Relaxed structures: Fm-3m Al(100) on Pmmn RuB2(001)

10 cells of Al(100) on 6 of RuB2(001), with [011] along [100]; the film is strained by +1.7% and −0.9% in the plane and −0.3% along its normal. The learned potential PET-MAD placed the film on the substrate, for up to three pairs of terminations. DFT then relaxed up to 6 Å on each side of the interface, with the rest of the substrate held and the rest of the film rigid, and the same atoms of each slab alone.

The interface (Al60B72Ru36), relaxed in r2SCAN+rVV10:
168
Lattice="5.7218 0 0 0 13.9347 0 0 0 35.84" pbc="T T F"
Ru 1.43 2.322 6.659
Ru 4.291 2.322 6.659
Ru 1.43 6.967 6.659
Ru 4.291 6.967 6.659
Ru 1.43 11.612 6.659
Ru 4.291 11.612 6.659
B 2.859 0.849 7.329
B 5.72 0.849 7.329
B 0 3.797 7.328
B 2.861 3.797 7.328
B 2.859 5.494 7.329
B 5.72 5.494 7.329
B 0 8.442 7.328
B 2.861 8.442 7.328
B 2.859 10.139 7.329
B 5.72 10.139 7.329
B 0 13.087 7.328
B 2.861 13.087 7.328
B 1.43 1.388 8.484
B 4.291 1.388 8.484
B 1.43 3.258 8.484
B 4.291 3.258 8.484
B 1.43 6.033 8.484
B 4.291 6.033 8.484
B 1.43 7.903 8.484
B 4.291 7.903 8.484
B 1.43 10.678 8.484
B 4.291 10.678 8.484
B 1.43 12.548 8.484
B 4.291 12.548 8.484
Ru 0 0 9.368
Ru 2.861 0 9.368
Ru 0 4.645 9.368
Ru 2.861 4.645 9.368
Ru 0 9.29 9.368
Ru 2.861 9.29 9.368
Ru 1.43 2.324 10.548
Ru 4.291 2.324 10.548
Ru 1.43 6.968 10.548
Ru 4.291 6.968 10.548
Ru 1.43 11.613 10.548
Ru 4.291 11.613 10.548
B 0 0.907 11.402
B 2.861 0.907 11.402
B 0 3.738 11.402
B 2.861 3.738 11.402
B 0 5.552 11.402
B 2.861 5.552 11.402
B 0 8.383 11.402
B 2.861 8.383 11.402
B 0 10.197 11.402
B 2.861 10.197 11.402
B 0 13.028 11.402
B 2.861 13.028 11.402
B 1.43 1.415 12.514
B 4.291 1.415 12.514
B 1.43 3.229 12.514
B 4.291 3.229 12.514
B 1.43 6.06 12.514
B 4.291 6.06 12.514
B 1.43 7.874 12.514
B 4.291 7.874 12.514
B 1.43 10.705 12.514
B 4.291 10.705 12.514
B 1.43 12.519 12.514
B 4.291 12.519 12.514
Ru 0 4.648 13.377
Ru 2.861 4.648 13.377
Ru 0 9.29 13.367
Ru 2.861 9.29 13.367
Ru 0 13.932 13.377
Ru 2.861 13.932 13.377
Ru 1.43 6.986 14.52
Ru 4.291 6.986 14.52
Ru 1.43 11.594 14.517
Ru 4.291 11.594 14.517
Ru 1.43 2.322 14.6
Ru 4.291 2.322 14.6
B 0 5.572 15.41
B 2.861 5.572 15.41
B 0 8.372 15.432
B 2.861 8.372 15.432
B 0 10.207 15.429
B 2.86 10.207 15.429
B 0 13.009 15.408
B 2.86 13.009 15.408
B 0 0.929 15.506
B 2.861 0.929 15.506
B 0 3.717 15.504
B 2.861 3.717 15.504
B 1.43 6.133 16.483
B 4.291 6.133 16.483
B 1.43 7.848 16.534
B 4.291 7.848 16.534
B 1.43 10.731 16.526
B 4.291 10.731 16.527
B 1.43 12.448 16.48
B 4.291 12.448 16.48
B 1.43 1.478 16.704
B 4.291 1.478 16.704
B 1.43 3.167 16.698
B 4.291 3.167 16.698
Ru -0.001 4.748 17.392
Ru 2.86 4.748 17.392
Ru 2.86 9.292 17.383
Ru 5.721 9.292 17.383
Ru 2.86 13.828 17.392
Ru 5.721 13.828 17.392
Al 1.431 6.768 18.541
Al 4.292 6.767 18.541
Al 1.43 11.792 18.53
Al 4.291 11.793 18.53
Al 1.429 0.924 19.231
Al 4.29 0.925 19.231
Al 1.429 3.65 19.192
Al 4.29 3.651 19.192
Al 1.428 9.28 19.546
Al 4.289 9.28 19.546
Al 2.859 5.077 21.2
Al 5.72 5.077 21.2
Al 2.859 13.47 21.236
Al 5.72 13.469 21.236
Al 2.858 2.309 21.257
Al 5.719 2.309 21.257
Al 2.858 7.771 21.282
Al 5.719 7.771 21.283
Al 2.858 10.774 21.291
Al 5.719 10.774 21.292
Al 1.428 0.923 23.309
Al 4.289 0.923 23.309
Al 1.428 3.698 23.3
Al 4.289 3.698 23.3
Al 1.428 6.46 23.339
Al 4.289 6.46 23.339
Al 1.428 9.273 23.315
Al 4.289 9.273 23.315
Al 1.428 12.087 23.349
Al 4.289 12.087 23.349
Al 2.858 2.308 25.351
Al 5.719 2.308 25.351
Al 2.858 5.095 25.351
Al 5.719 5.095 25.351
Al 2.858 7.882 25.351
Al 5.719 7.882 25.351
Al 2.858 10.669 25.351
Al 5.719 10.669 25.351
Al 2.858 13.456 25.351
Al 5.719 13.456 25.351
Al 1.428 0.912 27.358
Al 4.289 0.912 27.358
Al 1.428 3.699 27.358
Al 4.289 3.699 27.358
Al 1.428 6.486 27.358
Al 4.289 6.486 27.358
Al 1.428 9.273 27.358
Al 4.289 9.273 27.358
Al 1.428 12.06 27.358
Al 4.289 12.06 27.358
Al 2.858 2.305 29.382
Al 5.719 2.305 29.382
Al 2.858 5.092 29.382
Al 5.719 5.092 29.382
Al 2.858 7.879 29.382
Al 5.719 7.879 29.382
Al 2.858 10.666 29.382
Al 5.719 10.666 29.382
Al 2.858 13.453 29.382
Al 5.719 13.453 29.382

The strained slab of Fm-3m Al(100) alone (Al60), relaxed in r2SCAN+rVV10:
60
Lattice="5.7218 0 0 0 13.9347 0 0 0 24" pbc="T T F"
Al 1.428 0.915 6.942
Al 4.289 0.915 6.942
Al 1.428 3.702 6.942
Al 4.289 3.702 6.942
Al 1.428 6.488 6.941
Al 4.289 6.488 6.941
Al 1.428 9.275 6.942
Al 4.289 9.275 6.942
Al 1.428 12.062 6.942
Al 4.289 12.062 6.942
Al 2.858 2.308 8.955
Al 5.719 2.308 8.955
Al 2.858 5.095 8.955
Al 5.719 5.095 8.955
Al 2.858 7.882 8.955
Al 5.719 7.882 8.955
Al 2.858 10.669 8.955
Al 5.719 10.669 8.955
Al 2.858 13.456 8.955
Al 5.719 13.456 8.955
Al 1.428 0.915 11.008
Al 4.289 0.915 11.008
Al 1.428 3.702 11.008
Al 4.289 3.702 11.008
Al 1.428 6.489 11.008
Al 4.289 6.489 11.008
Al 1.428 9.276 11.008
Al 4.289 9.276 11.008
Al 1.428 12.063 11.008
Al 4.289 12.063 11.008
Al 2.859 2.309 13.007
Al 5.72 2.309 13.007
Al 2.859 5.096 13.007
Al 5.72 5.096 13.007
Al 2.859 7.883 13.007
Al 5.72 7.883 13.007
Al 2.859 10.67 13.007
Al 5.72 10.67 13.007
Al 2.859 13.457 13.007
Al 5.72 13.457 13.007
Al 1.428 0.913 15.014
Al 4.289 0.913 15.014
Al 1.428 3.7 15.014
Al 4.289 3.7 15.014
Al 1.428 6.487 15.014
Al 4.289 6.487 15.014
Al 1.428 9.274 15.014
Al 4.289 9.274 15.014
Al 1.428 12.061 15.014
Al 4.289 12.061 15.014
Al 2.859 2.306 17.037
Al 5.72 2.306 17.037
Al 2.859 5.093 17.037
Al 5.72 5.093 17.037
Al 2.859 7.88 17.037
Al 5.72 7.88 17.037
Al 2.859 10.667 17.037
Al 5.72 10.667 17.037
Al 2.859 13.454 17.037
Al 5.72 13.454 17.037
